Relaxed point defects in Sr2TeSe (R-3m)

Each is one defect in a periodic cell, named by the atoms that it adds and removes. Nearby atoms may have rearranged, and its site needn't be the most stable one. Unless it was free, the lattice is the bulk crystal's, which may come from another functional.

Se in place of one Sr atom (Se13Sr23Te12, charge -3, atomic moments summing to 0.6 μB), relaxed in r2SCAN+rVV10:
48
Lattice="-9.1156 2.6315 -7.4678 -2.2789 -9.2101 -7.4678 -11.3946 1.3157 7.4678" pbc="T T T"
Se -11.324 -3.481 -11.233
Se -11.73 -6.786 -10.809
Sr -6.833 -6.591 -9.382
Sr -13.595 -2.657 -9.418
Sr -9.13 -2.622 -9.383
Te -4.525 -5.275 -7.423
Te -18.292 -5.234 -7.438
Te -13.699 -5.23 -7.417
Te -9.087 -5.247 -7.423
Te -11.366 -1.259 -7.395
Te -6.832 -1.281 -7.426
Sr -13.838 -0.092 -5.566
Sr -9.117 -7.886 -5.529
Sr -15.983 -3.975 -5.471
Sr -11.39 -3.952 -5.53
Sr -6.824 -3.939 -5.466
Sr -4.398 -7.968 -5.262
Sr -9.099 0.171 -5.27
Sr -20.75 -4.084 -5.186
Se -11.877 1.043 -3.781
Se -6.393 1.148 -3.765
Se -15.882 -6.59 -3.714
Se -11.365 -6.56 -3.726
Se -6.823 -6.57 -3.704
Se -13.705 -2.675 -3.709
Se -18.243 -2.636 -3.685
Se -9.102 -2.621 -3.705
Se -4.547 -2.622 -3.708
Se -16.009 1.311 -3.709
Sr -13.665 -5.26 -1.965
Sr -9.133 -5.27 -1.981
Sr -15.956 -1.318 -1.956
Sr -11.344 -1.309 -1.955
Sr -2.277 -1.312 -1.968
Sr -18.227 2.64 -1.965
Sr -13.649 2.674 -1.954
Sr -6.822 -1.228 -1.949
Te -11.403 -4.01 0.033
Te -6.903 -3.984 -0.047
Te -13.617 0.032 -0.047
Te -9.101 -0.034 0.056
Te -4.493 0.004 0.073
Sr -13.645 -2.502 1.933
Sr -15.827 1.279 1.93
Sr -11.324 1.358 1.942
Sr -9.157 -2.642 1.997
Se -11.372 -1.247 3.755
Te -11.393 1.319 7.411

Te in place of one Sr atom (Se12Sr23Te13, charge +2), relaxed in r2SCAN+rVV10:
48
Lattice="-9.1156 2.6315 -7.4678 -2.2789 -9.2101 -7.4678 -11.3946 1.3157 7.4678" pbc="T T T"
Se -11.395 -4.087 -11.103
Sr -6.814 -6.599 -9.464
Sr -13.68 -2.607 -9.479
Sr -9.122 -2.601 -9.465
Te -11.41 -6.587 -9.324
Te -13.516 -5.369 -7.638
Te -9.29 -5.363 -7.63
Te -18.21 -5.273 -7.46
Te -4.588 -5.27 -7.455
Te -11.411 -1.322 -7.466
Te -6.858 -1.339 -7.456
Sr -9.101 -7.906 -5.46
Sr -4.556 -7.903 -5.495
Sr -20.522 -3.954 -5.488
Sr -15.992 -3.933 -5.47
Sr -11.397 -3.926 -5.46
Sr -6.833 -3.944 -5.473
Sr -13.71 -0.02 -5.525
Sr -9.123 0.007 -5.495
Se -15.957 -6.57 -3.766
Se -11.411 -6.586 -3.766
Se -6.851 -6.57 -3.752
Se -13.693 -2.641 -3.77
Se -9.117 -2.645 -3.752
Se -4.563 -2.632 -3.755
Se -15.972 1.306 -3.77
Se -18.236 -2.634 -3.738
Se -11.252 1.398 -3.608
Se -6.958 1.384 -3.635
Sr -13.677 -5.266 -1.971
Sr -9.138 -5.274 -1.99
Sr -15.963 -1.321 -1.968
Sr -11.43 -1.346 -2.017
Sr -6.819 -1.334 -2.01
Sr -2.275 -1.312 -1.971
Sr -18.239 2.631 -1.972
Sr -13.718 2.62 -2.018
Te -9.131 0.189 -0.172
Te -13.669 -7.891 -0.003
Te -6.853 -3.958 -0.011
Te -11.391 -3.921 0.011
Te -13.668 0.009 -0.02
Te -4.573 -0.01 0.003
Sr -13.684 -2.611 1.949
Sr -9.123 -2.672 1.998
Sr -15.945 1.3 1.95
Sr -11.427 1.298 2.011
Se -11.391 -1.324 3.7

Te in place of one Sr atom (Se12Sr23Te13, charge -2), loosely relaxed in r2SCAN+rVV10:
48
Lattice="-9.1156 2.6315 -7.4678 -2.2789 -9.2101 -7.4678 -11.3946 1.3157 7.4678" pbc="T T T"
Se -11.39 -3.653 -11.242
Sr -13.662 -2.654 -9.433
Sr -9.155 -2.673 -9.414
Sr -6.796 -6.528 -9.341
Te -11.436 -1.295 -7.457
Te -9.097 -5.253 -7.429
Te -4.499 -5.269 -7.411
Te -18.333 -5.192 -7.401
Te -13.696 -5.244 -7.435
Sr -9.048 -0.109 -5.648
Sr -9.104 -7.872 -5.488
Sr -11.396 -3.979 -5.532
Sr -6.815 -3.968 -5.471
Sr -15.956 -3.938 -5.476
Sr -13.809 -0.039 -5.547
Sr -4.419 -7.955 -5.314
Sr -20.656 -3.956 -5.337
Se -9.105 -2.644 -3.758
Se -6.47 1.321 -3.757
Se -15.921 -6.554 -3.702
Se -11.375 -6.554 -3.7
Se -6.834 -6.555 -3.695
Se -18.227 -2.631 -3.684
Se -13.641 -2.625 -3.722
Se -4.587 -2.578 -3.702
Se -15.972 1.315 -3.677
Se -11.912 1.311 -3.717
Te -9.257 1.736 -3.181
Sr -13.648 -5.234 -1.963
Sr -9.137 -5.227 -1.974
Sr -15.881 -1.335 -1.98
Sr -2.3 -1.288 -1.971
Sr -11.252 -1.166 -1.982
Sr -6.922 -1.165 -1.957
Sr -18.233 2.641 -1.984
Sr -13.763 2.748 -1.853
Te -11.398 -3.919 0.01
Te -6.892 -3.932 -0.034
Te -18.143 -0.028 -0.044
Te -13.622 0.035 -0.012
Te -4.521 0.022 0.048
Te -9.092 -0.068 0.213
Sr -13.658 -2.532 1.985
Sr -15.861 1.304 1.953
Sr -11.35 1.361 1.982
Sr -9.144 -2.659 2.052
Se -11.404 -1.284 3.794
Te -11.393 1.316 7.431

Te in place of one Sr atom (Se12Sr23Te13, charge -4), relaxed in r2SCAN+rVV10:
48
Lattice="-9.1156 2.6315 -7.4678 -2.2789 -9.2101 -7.4678 -11.3946 1.3157 7.4678" pbc="T T T"
Sr -13.471 -5.386 -12.663
Se -11.349 -3.326 -11.345
Te -11.44 -6.603 -10.456
Sr -6.916 -6.608 -9.39
Sr -13.57 -2.699 -9.439
Sr -9.183 -2.686 -9.391
Te -18.27 -5.254 -7.479
Te -4.56 -5.284 -7.447
Te -11.373 -1.274 -7.402
Te -6.858 -1.304 -7.444
Te -13.721 -5.208 -7.335
Te -9.066 -5.234 -7.313
Sr -13.911 -0.137 -5.624
Sr -9.108 -7.904 -5.495
Sr -16.019 -3.989 -5.457
Sr -11.399 -3.934 -5.496
Sr -6.798 -3.925 -5.44
Sr -20.735 -4.074 -5.152
Sr -9.122 0.239 -5.194
Se -11.98 0.981 -3.904
Se -6.279 1.047 -3.872
Se -15.89 -6.606 -3.707
Se -11.381 -6.57 -3.71
Se -6.813 -6.567 -3.706
Se -13.74 -2.695 -3.707
Se -18.256 -2.644 -3.676
Se -9.095 -2.614 -3.706
Se -4.541 -2.62 -3.711
Se -16.042 1.291 -3.707
Sr -13.688 -5.264 -1.955
Sr -9.152 -5.282 -2
Sr -15.963 -1.32 -1.962
Sr -2.29 -1.321 -1.961
Sr -11.304 -1.233 -2.013
Sr -6.845 -1.193 -1.97
Sr -18.24 2.621 -1.956
Sr -13.558 2.673 -2.011
Te -6.946 -4.009 -0.089
Te -13.571 0.06 -0.122
Te -11.406 -3.978 -0.012
Te -9.094 -0.066 0.134
Te -4.511 0 0.065
Sr -13.662 -2.428 1.845
Sr -15.773 1.229 1.846
Sr -9.185 -2.666 2.011
Sr -11.326 1.357 1.966
Se -11.389 -1.246 3.759
Te -11.394 1.316 7.432

Te in place of one Sr atom (Se12Sr23Te13, charge -3, atomic moments summing to 0.6 μB), relaxed in r2SCAN+rVV10:
48
Lattice="-9.1156 2.6315 -7.4678 -2.2789 -9.2101 -7.4678 -11.3946 1.3157 7.4678" pbc="T T T"
Se -11.297 -3.463 -11.284
Te -11.747 -6.782 -10.478
Sr -6.842 -6.594 -9.383
Sr -13.579 -2.687 -9.433
Sr -9.133 -2.628 -9.383
Te -18.27 -5.241 -7.46
Te -4.531 -5.27 -7.428
Te -13.724 -5.205 -7.351
Te -9.087 -5.247 -7.41
Te -11.372 -1.27 -7.407
Te -6.833 -1.285 -7.429
Sr -13.891 -0.125 -5.614
Sr -9.114 -7.891 -5.515
Sr -16.002 -3.969 -5.454
Sr -11.392 -3.946 -5.515
Sr -6.821 -3.936 -5.465
Sr -4.417 -7.965 -5.292
Sr -9.108 0.16 -5.292
Sr -20.697 -4.053 -5.228
Se -11.937 1.004 -3.879
Se -6.37 1.16 -3.815
Se -15.886 -6.593 -3.701
Se -11.371 -6.563 -3.718
Se -6.813 -6.571 -3.715
Se -13.712 -2.673 -3.705
Se -18.243 -2.637 -3.675
Se -9.098 -2.612 -3.714
Se -4.548 -2.623 -3.714
Se -16.009 1.304 -3.706
Sr -13.667 -5.255 -1.963
Sr -9.14 -5.276 -1.998
Sr -15.945 -1.309 -1.957
Sr -11.317 -1.267 -1.976
Sr -2.283 -1.317 -1.966
Sr -6.84 -1.205 -1.964
Sr -18.222 2.637 -1.964
Sr -13.593 2.677 -1.977
Te -6.924 -3.997 -0.083
Te -13.596 0.047 -0.068
Te -11.396 -3.99 0.009
Te -9.091 -0.069 0.12
Te -4.507 -0.002 0.06
Sr -13.641 -2.478 1.911
Sr -15.806 1.27 1.91
Sr -9.159 -2.661 2.014
Sr -11.325 1.358 1.962
Se -11.375 -1.249 3.767
Te -11.392 1.318 7.435

Sr in place of one Se atom (Se11Sr25Te12, charge +2), relaxed in r2SCAN+rVV10:
48
Lattice="-9.1156 2.6315 -7.4678 -2.2789 -9.2101 -7.4678 -11.3946 1.3157 7.4678" pbc="T T T"
Se -11.385 -3.97 -11.154
Sr -11.395 -6.577 -9.452
Sr -6.877 -6.573 -9.436
Sr -9.133 -2.666 -9.437
Sr -13.636 -2.609 -9.414
Te -11.365 -1.114 -7.577
Te -18.219 -5.267 -7.466
Te -4.633 -5.288 -7.453
Te -6.898 -1.366 -7.454
Te -15.916 -1.292 -7.439
Te -13.59 -5.293 -7.288
Te -9.195 -5.305 -7.272
Sr -8.561 -8.165 -5.515
Sr -4.455 -7.906 -5.48
Sr -20.508 -3.945 -5.511
Sr -15.98 -3.933 -5.47
Sr -11.353 -3.327 -5.518
Sr -13.662 0.009 -5.452
Sr -9.076 0.098 -5.481
Sr -6.825 -3.938 -5.409
Sr -11.425 -6.591 -5.262
Se -16.009 -6.545 -3.764
Se -6.74 -6.598 -3.663
Se -18.294 -2.666 -3.732
Se -13.682 -2.594 -3.711
Se -4.548 -2.623 -3.723
Se -9.087 -2.536 -3.664
Se -15.925 1.291 -3.711
Se -11.388 1.321 -3.695
Se -6.854 1.338 -3.686
Sr -2.189 -1.262 -2.093
Sr -16.079 -1.387 -2.038
Sr -13.73 -5.204 -1.933
Sr -9.059 -5.229 -1.918
Sr -11.391 -1.29 -1.915
Sr -6.802 -1.291 -1.945
Sr -18.21 2.555 -1.933
Sr -13.65 2.625 -1.915
Te -13.898 -0.127 -0.122
Te -4.37 -0.07 -0.109
Te -13.627 -7.867 -0.044
Te -11.393 -3.934 0.001
Te -9.103 0.092 0.18
Sr -11.946 0.999 1.871
Sr -13.733 -2.724 1.982
Sr -9.119 -2.659 1.999
Sr -16.064 1.313 1.981
Se -11.395 -1.377 3.706

Sr in place of one Se atom (Se11Sr25Te12, charge +4), loosely relaxed in r2SCAN+rVV10:
48
Lattice="-9.1156 2.6315 -7.4678 -2.2789 -9.2101 -7.4678 -11.3946 1.3157 7.4678" pbc="T T T"
Se -11.389 -3.964 -11.159
Sr -11.385 -6.573 -9.499
Sr -6.874 -6.59 -9.455
Sr -9.145 -2.656 -9.455
Sr -13.618 -2.584 -9.43
Te -11.352 -1.069 -7.6
Te -18.25 -5.256 -7.524
Te -4.722 -5.253 -7.391
Te -6.914 -1.462 -7.391
Te -15.834 -1.249 -7.376
Te -13.58 -5.296 -7.268
Te -9.215 -5.321 -7.203
Sr -8.505 -8.196 -5.578
Sr -11.349 -3.269 -5.579
Sr -4.45 -7.907 -5.481
Sr -20.512 -3.946 -5.514
Sr -15.993 -3.925 -5.472
Sr -9.072 0.106 -5.48
Sr -11.435 -6.596 -5.42
Sr -13.624 0.035 -5.418
Sr -6.844 -3.949 -5.328
Se -15.923 -6.53 -3.784
Se -18.311 -2.676 -3.738
Se -13.657 -2.654 -3.715
Se -4.533 -2.613 -3.725
Se -15.967 1.342 -3.716
Se -11.374 1.329 -3.686
Se -6.847 1.333 -3.691
Se -6.814 -6.602 -3.631
Se -9.127 -2.595 -3.631
Sr -16.109 -1.404 -2.056
Sr -2.171 -1.248 -2.129
Sr -6.772 -1.286 -1.957
Sr -11.412 -1.297 -1.923
Sr -13.671 2.608 -1.929
Sr -13.909 -5.103 -1.806
Sr -8.888 -5.13 -1.766
Sr -18.212 2.346 -1.806
Te -13.941 -0.152 -0.155
Te -13.591 -7.846 -0.112
Te -11.397 -3.964 -0.055
Te -4.328 -0.082 -0.13
Te -9.097 0.11 0.208
Sr -11.992 0.969 1.786
Sr -13.74 -2.724 1.979
Sr -9.118 -2.672 1.995
Sr -16.067 1.307 1.978
Se -11.342 -1.312 3.687

Sr in place of one Se atom (Se11Sr25Te12, charge -2), relaxed in r2SCAN+rVV10:
48
Lattice="-9.1156 2.6315 -7.4678 -2.2789 -9.2101 -7.4678 -11.3946 1.3157 7.4678" pbc="T T T"
Se -11.381 -3.97 -11.201
Sr -6.889 -6.564 -9.459
Sr -9.132 -2.682 -9.458
Sr -11.397 -6.576 -9.412
Sr -13.633 -2.63 -9.445
Te -18.254 -5.26 -7.508
Te -11.357 -1.184 -7.549
Te -13.659 -5.258 -7.434
Te -9.176 -5.297 -7.353
Te -4.688 -5.233 -7.395
Te -6.877 -1.449 -7.39
Te -15.842 -1.247 -7.402
Sr -8.834 -8.079 -5.602
Sr -11.42 -3.622 -5.591
Sr -4.505 -7.903 -5.478
Sr -15.955 -3.959 -5.507
Sr -20.512 -3.945 -5.524
Sr -9.1 0.052 -5.477
Sr -6.894 -3.981 -5.372
Sr -13.62 0.032 -5.447
Se -16.028 -6.554 -3.759
Sr -11.359 -6.581 -3.758
Se -18.259 -2.645 -3.754
Se -6.772 -6.601 -3.714
Se -13.696 -2.591 -3.731
Se -9.103 -2.559 -3.715
Se -4.559 -2.629 -3.735
Se -15.935 1.284 -3.733
Se -11.369 1.334 -3.715
Se -6.853 1.345 -3.733
Sr -2.217 -1.281 -2.103
Sr -16.007 -1.344 -2.019
Sr -11.381 -1.317 -1.961
Sr -6.816 -1.275 -1.977
Sr -13.673 2.649 -1.962
Sr -13.939 -5.094 -1.885
Sr -8.886 -5.124 -1.861
Sr -18.223 2.314 -1.875
Te -13.619 -7.862 -0.104
Te -13.783 -0.057 -0.065
Te -4.418 -0.036 -0.085
Te -11.405 -3.962 -0.037
Te -9.104 0.022 0.038
Sr -11.621 1.191 1.869
Sr -13.698 -2.668 1.972
Sr -9.13 -2.623 1.962
Sr -15.999 1.319 1.973
Se -11.409 -1.389 3.711

Sr in place of one Se atom (Se11Sr25Te12, charge +3, atomic moments summing to 0.2 μB), relaxed in r2SCAN+rVV10:
48
Lattice="-9.1156 2.6315 -7.4678 -2.2789 -9.2101 -7.4678 -11.3946 1.3157 7.4678" pbc="T T T"
Se -11.387 -3.964 -11.153
Sr -11.393 -6.575 -9.489
Sr -6.866 -6.584 -9.444
Sr -9.138 -2.652 -9.444
Sr -13.632 -2.591 -9.423
Te -11.363 -1.104 -7.578
Te -18.229 -5.263 -7.484
Te -4.658 -5.281 -7.431
Te -6.902 -1.391 -7.433
Te -15.893 -1.281 -7.418
Te -13.6 -5.287 -7.279
Te -9.188 -5.303 -7.249
Sr -8.538 -8.181 -5.524
Sr -4.453 -7.906 -5.478
Sr -20.509 -3.944 -5.509
Sr -15.994 -3.925 -5.464
Sr -11.356 -3.299 -5.526
Sr -9.075 0.098 -5.479
Sr -11.418 -6.588 -5.432
Sr -6.819 -3.935 -5.38
Sr -13.652 0.014 -5.441
Se -15.969 -6.541 -3.767
Se -18.303 -2.67 -3.725
Se -13.676 -2.618 -3.708
Se -4.537 -2.617 -3.724
Se -15.943 1.308 -3.708
Se -11.387 1.322 -3.69
Se -6.849 1.334 -3.685
Se -6.773 -6.598 -3.648
Se -9.101 -2.563 -3.649
Sr -2.188 -1.26 -2.095
Sr -16.089 -1.394 -2.034
Sr -6.782 -1.296 -1.953
Sr -13.784 -5.176 -1.89
Sr -9.009 -5.198 -1.865
Sr -11.406 -1.293 -1.918
Sr -18.212 2.495 -1.89
Sr -13.662 2.613 -1.917
Te -13.617 -7.863 -0.062
Te -13.909 -0.134 -0.126
Te -4.359 -0.073 -0.108
Te -11.397 -3.94 -0.015
Te -9.1 0.083 0.187
Sr -11.965 0.987 1.851
Sr -13.734 -2.723 1.981
Sr -9.119 -2.675 2.003
Sr -16.064 1.313 1.981
Se -11.373 -1.345 3.703

Sr in place of one Se atom (Se11Sr25Te12, charge +1, atomic moments summing to 0.3 μB), relaxed in r2SCAN+rVV10:
48
Lattice="-9.1156 2.6315 -7.4678 -2.2789 -9.2101 -7.4678 -11.3946 1.3157 7.4678" pbc="T T T"
Se -11.385 -3.974 -11.169
Sr -11.393 -6.575 -9.468
Sr -6.882 -6.57 -9.431
Sr -9.132 -2.671 -9.431
Sr -13.644 -2.619 -9.416
Te -18.221 -5.259 -7.483
Te -4.61 -5.292 -7.461
Te -6.888 -1.343 -7.462
Te -11.375 -1.157 -7.545
Te -15.929 -1.298 -7.439
Te -13.593 -5.293 -7.322
Te -9.184 -5.298 -7.305
Sr -8.647 -8.171 -5.459
Sr -4.473 -7.908 -5.488
Sr -20.496 -3.937 -5.512
Sr -15.96 -3.947 -5.454
Sr -11.4 -3.401 -5.464
Sr -13.657 0.011 -5.457
Sr -9.086 0.083 -5.488
Sr -6.835 -3.944 -5.429
Sr -11.376 -6.566 -5.281
Se -16.065 -6.566 -3.736
Se -6.725 -6.604 -3.674
Se -18.276 -2.654 -3.722
Se -4.565 -2.633 -3.726
Se -13.71 -2.532 -3.695
Se -9.084 -2.521 -3.677
Se -15.884 1.235 -3.693
Se -11.381 1.326 -3.706
Se -6.857 1.341 -3.702
Sr -2.233 -1.286 -2.062
Sr -13.718 -5.201 -2.017
Sr -9.053 -5.225 -1.959
Sr -16.044 -1.367 -2.001
Sr -18.201 2.567 -2.018
Sr -11.393 -1.276 -1.921
Sr -6.814 -1.292 -1.949
Sr -13.638 2.615 -1.918
Te -13.625 -7.865 -0.068
Te -13.84 -0.095 -0.057
Te -4.415 -0.058 -0.077
Te -11.389 -3.937 -0.016
Te -9.106 0.09 0.142
Sr -13.722 -2.713 1.983
Sr -9.121 -2.632 2.014
Sr -11.861 1.047 1.974
Sr -16.048 1.318 1.982
Se -11.443 -1.416 3.734

Sr in place of one Se atom (Se11Sr25Te12, charge -1, atomic moments summing to 0.3 μB), relaxed in r2SCAN+rVV10:
48
Lattice="-9.1156 2.6315 -7.4678 -2.2789 -9.2101 -7.4678 -11.3946 1.3157 7.4678" pbc="T T T"
Se -11.382 -3.969 -11.199
Sr -6.892 -6.56 -9.459
Sr -9.132 -2.689 -9.461
Sr -11.397 -6.579 -9.412
Sr -13.631 -2.627 -9.441
Te -11.351 -1.176 -7.556
Te -18.268 -5.253 -7.528
Te -13.645 -5.265 -7.416
Te -9.178 -5.298 -7.359
Te -4.694 -5.235 -7.39
Te -6.88 -1.454 -7.384
Te -15.837 -1.244 -7.396
Sr -8.823 -8.079 -5.605
Sr -11.414 -3.606 -5.596
Sr -4.502 -7.907 -5.478
Sr -15.958 -3.958 -5.506
Sr -20.514 -3.942 -5.525
Sr -9.1 0.058 -5.474
Sr -6.901 -3.989 -5.366
Sr -13.613 0.039 -5.446
Sr -11.35 -6.58 -3.775
Se -16.032 -6.548 -3.771
Se -18.261 -2.645 -3.757
Se -6.77 -6.607 -3.701
Se -13.701 -2.587 -3.735
Se -9.109 -2.56 -3.708
Se -4.559 -2.63 -3.735
Se -15.931 1.284 -3.728
Se -11.368 1.333 -3.713
Se -6.852 1.343 -3.735
Sr -2.211 -1.273 -2.108
Sr -16.013 -1.351 -2.02
Sr -11.383 -1.316 -1.956
Sr -6.815 -1.27 -1.971
Sr -13.667 2.647 -1.962
Sr -13.939 -5.101 -1.887
Sr -8.881 -5.112 -1.855
Sr -18.236 2.303 -1.875
Te -13.62 -7.864 -0.094
Te -13.787 -0.059 -0.067
Te -4.412 -0.033 -0.093
Te -11.404 -3.964 -0.042
Te -9.104 0.027 0.049
Sr -11.624 1.181 1.87
Sr -13.699 -2.674 1.966
Sr -9.13 -2.623 1.961
Sr -16.001 1.316 1.97
Se -11.41 -1.393 3.706

Sr in place of one Te atom (Se12Sr25Te11, charge +2), relaxed in r2SCAN+rVV10:
48
Lattice="-9.1156 2.6315 -7.4678 -2.2789 -9.2101 -7.4678 -11.3946 1.3157 7.4678" pbc="T T T"
Se -11.389 -3.976 -11.173
Sr -6.786 -6.6 -9.473
Sr -11.365 -6.622 -9.427
Sr -13.672 -2.614 -9.351
Sr -9.071 -2.642 -9.444
Sr -3.118 -8.573 -7.645
Te -13.659 -5.28 -7.466
Te -9.065 -5.31 -7.509
Te -11.305 -1.215 -7.501
Te -18.294 -5.279 -7.432
Sr -11.31 -3.912 -5.593
Sr -9.087 -7.917 -5.506
Sr -6.87 -3.989 -5.526
Sr -15.952 -3.941 -5.546
Sr -13.637 0.062 -5.523
Sr -9.045 -0.058 -5.399
Sr -20.401 -3.971 -5.329
Sr -4.81 -7.773 -4.96
Se -13.629 -2.486 -3.873
Se -11.345 -6.574 -3.796
Se -4.643 -2.739 -3.832
Se -15.851 -6.628 -3.655
Se -18.163 -2.644 -3.71
Se -9.103 -2.643 -3.72
Se -15.931 1.309 -3.748
Se -11.387 1.306 -3.692
Se -6.783 1.274 -3.698
Se -6.983 -6.524 -3.579
Sr -13.515 -4.958 -2.399
Sr -2.414 -1.58 -2.33
Sr -15.919 -1.322 -1.974
Sr -11.364 -1.316 -1.958
Sr -6.796 -1.337 -1.966
Sr -18.192 2.593 -2.043
Sr -9.165 -5.244 -1.926
Sr -13.733 2.575 -1.874
Te -15.83 -4.161 -0.013
Te -11.485 -4.086 0
Te -6.826 -3.926 0.008
Te -13.659 -0.062 0.039
Te -18.213 -0.016 -0.01
Te -9.059 -0.049 -0.001
Te -4.259 0.021 -0.014
Sr -13.662 -2.721 1.953
Sr -9.103 -2.671 1.961
Sr -15.957 1.296 1.954
Sr -11.341 1.28 1.962
Se -11.364 -1.375 3.685

Sr in place of one Te atom (Se12Sr25Te11, charge +4), loosely relaxed in r2SCAN+rVV10:
48
Lattice="-9.1156 2.6315 -7.4678 -2.2789 -9.2101 -7.4678 -11.3946 1.3157 7.4678" pbc="T T T"
Se -11.384 -4.003 -11.204
Sr -6.853 -6.565 -9.49
Sr -11.373 -6.623 -9.406
Sr -9.066 -2.649 -9.44
Sr -13.685 -2.647 -9.34
Sr -3.518 -8.464 -8.071
Te -9.085 -5.314 -7.512
Te -6.853 -1.287 -7.47
Te -11.264 -1.17 -7.502
Te -18.328 -5.296 -7.392
Te -13.66 -5.285 -7.426
Te -15.917 -1.291 -7.449
Sr -11.313 -3.914 -5.598
Sr -9.098 -7.897 -5.489
Sr -6.931 -4.018 -5.53
Sr -15.93 -3.903 -5.537
Sr -13.608 0.086 -5.546
Sr -20.33 -3.895 -5.266
Sr -9.066 -0.191 -5.304
Sr -4.807 -7.748 -4.975
Se -4.723 -2.804 -3.888
Se -13.608 -2.414 -3.887
Se -15.86 1.302 -3.771
Se -11.324 1.343 -3.759
Se -11.374 -6.61 -3.695
Se -9.132 -2.701 -3.68
Se -18.12 -2.625 -3.681
Se -6.818 1.284 -3.749
Se -6.976 -6.543 -3.578
Se -15.724 -6.686 -3.46
Sr -13.409 -4.804 -2.385
Sr -2.536 -1.738 -2.416
Sr -18.035 2.516 -2.128
Sr -6.83 -1.365 -1.971
Sr -15.892 -1.285 -1.971
Sr -9.133 -5.27 -1.887
Sr -11.351 -1.266 -1.93
Sr -13.7 2.582 -1.857
Te -4.273 0.021 -0.053
Te -15.819 -4.167 -0.026
Te -11.46 -4.098 0.034
Te -9.039 -0.045 0.015
Te -13.651 -0.054 0.078
Sr -13.65 -2.732 1.946
Sr -15.989 1.259 1.949
Sr -9.073 -2.659 1.966
Sr -11.314 1.269 1.983
Se -11.346 -1.336 3.763

Sr in place of one Te atom (Se12Sr25Te11, charge +3, atomic moments summing to 0.2 μB), relaxed in r2SCAN+rVV10:
48
Lattice="-9.1156 2.6315 -7.4678 -2.2789 -9.2101 -7.4678 -11.3946 1.3157 7.4678" pbc="T T T"
Se -11.379 -3.975 -11.164
Sr -6.84 -6.572 -9.494
Sr -11.366 -6.622 -9.405
Sr -9.061 -2.658 -9.441
Sr -13.688 -2.654 -9.342
Sr -3.484 -8.508 -8.033
Te -9.078 -5.32 -7.501
Te -11.299 -1.218 -7.496
Te -18.271 -5.282 -7.4
Te -13.657 -5.29 -7.425
Te -15.918 -1.288 -7.447
Sr -11.308 -3.915 -5.586
Sr -9.091 -7.91 -5.48
Sr -6.911 -4.008 -5.532
Sr -15.933 -3.913 -5.527
Sr -13.625 0.078 -5.522
Sr -20.448 -3.966 -5.383
Sr -9.055 -0.052 -5.41
Sr -4.75 -7.776 -4.986
Se -4.701 -2.793 -3.874
Se -13.616 -2.442 -3.87
Se -11.354 -6.591 -3.719
Se -18.172 -2.655 -3.722
Se -9.118 -2.643 -3.726
Se -15.905 1.316 -3.733
Se -11.356 1.328 -3.716
Se -6.797 1.278 -3.724
Se -6.95 -6.551 -3.596
Se -15.742 -6.688 -3.494
Sr -2.513 -1.739 -2.378
Sr -13.402 -4.836 -2.347
Sr -6.834 -1.354 -1.983
Sr -15.917 -1.302 -1.978
Sr -18.122 2.57 -2.021
Sr -9.118 -5.249 -1.912
Sr -11.337 -1.268 -1.945
Sr -13.703 2.578 -1.861
Te -15.819 -4.158 -0.025
Te -11.415 -4.032 0.022
Te -18.221 -0.014 -0.004
Te -9.04 -0.04 0.021
Te -4.301 0.007 -0.039
Te -13.65 -0.061 0.068
Sr -13.643 -2.734 1.943
Sr -15.977 1.27 1.949
Sr -9.074 -2.656 1.984
Sr -11.316 1.269 1.984
Se -11.354 -1.346 3.75

Sr in place of one Te atom (Se12Sr25Te11, charge +1, atomic moments summing to 0.3 μB), relaxed in r2SCAN+rVV10:
48
Lattice="-9.1156 2.6315 -7.4678 -2.2789 -9.2101 -7.4678 -11.3946 1.3157 7.4678" pbc="T T T"
Se -11.379 -3.891 -11.067
Sr -6.801 -6.593 -9.485
Sr -11.365 -6.604 -9.438
Sr -9.058 -2.63 -9.447
Sr -13.653 -2.61 -9.348
Sr -3.33 -8.718 -7.729
Te -9.067 -5.302 -7.507
Te -11.297 -1.163 -7.489
Te -18.291 -5.262 -7.436
Te -13.658 -5.277 -7.446
Te -15.926 -1.302 -7.447
Sr -11.304 -3.888 -5.579
Sr -9.056 -7.921 -5.498
Sr -15.968 -3.957 -5.513
Sr -6.862 -3.994 -5.532
Sr -13.641 0.053 -5.483
Sr -20.542 -3.996 -5.391
Sr -9.027 0.014 -5.4
Sr -4.685 -7.78 -4.974
Se -4.646 -2.746 -3.852
Se -11.28 -6.54 -3.841
Se -13.635 -2.535 -3.843
Se -15.877 -6.627 -3.656
Se -18.195 -2.657 -3.724
Se -9.085 -2.623 -3.728
Se -15.951 1.311 -3.728
Se -11.413 1.299 -3.661
Se -6.766 1.271 -3.677
Se -6.919 -6.533 -3.6
Sr -2.397 -1.596 -2.4
Sr -13.472 -5.045 -2.339
Sr -9.127 -5.246 -1.953
Sr -15.929 -1.333 -1.977
Sr -11.357 -1.317 -1.96
Sr -6.794 -1.336 -1.972
Sr -18.27 2.653 -2.02
Sr -13.732 2.59 -1.887
Te -15.823 -4.177 -0.018
Te -11.429 -4.049 -0.017
Te -13.656 -0.054 0.045
Te -18.203 -0.012 -0.002
Te -9.055 -0.032 0.004
Te -4.319 -0.004 -0.018
Sr -13.645 -2.735 1.943
Sr -9.097 -2.675 1.972
Sr -15.953 1.313 1.958
Sr -11.331 1.284 2.004
Se -11.359 -1.414 3.637
